Relaxed crystal structures

La2LuSe3 (P-3m1), relaxed in r2SCAN:
{"group": "P-3m1", "cell": {"a": 4.16, "c": 10.501}, "sites": [["La", "2d", "1/3", "2/3", 0.3273], ["Lu", "1a", 0, 0, 0], ["Se", "1b", 0, 0, 0.5], ["Se", "2d", "1/3", "2/3", 0.8564]]}

Ca2YSe3 (P-3m1), relaxed in r2SCAN:
{"group": "P-3m1", "cell": {"a": 4.126, "c": 10.227}, "sites": [["Ca", "2d", "1/3", "2/3", 0.3326], ["Y", "1a", 0, 0, 0], ["Se", "1b", 0, 0, 0.5], ["Se", "2d", "1/3", "2/3", 0.8371]]}

ScHf2C3 (P-3m1), relaxed in r2SCAN:
{"group": "P-3m1", "cell": {"a": 3.289, "c": 8.061}, "sites": [["Sc", "1a", 0, 0, 0], ["Hf", "2d", "1/3", "2/3", 0.3308], ["C", "1b", 0, 0, 0.5], ["C", "2d", "1/3", "2/3", 0.8259]]}

ScHf4C5 (R-3m), relaxed in r2SCAN:
{"group": "R-3m", "cell": {"a": 3.282, "c": 40.343}, "sites": [["Sc", "3a", 0, 0, 0], ["Hf", "6c", 0, 0, 0.2001], ["Hf", "6c", 0, 0, 0.3995], ["C", "6c", 0, 0, 0.1006], ["C", "6c", 0, 0, 0.2985], ["C", "3b", 0, 0, 0.5]]}
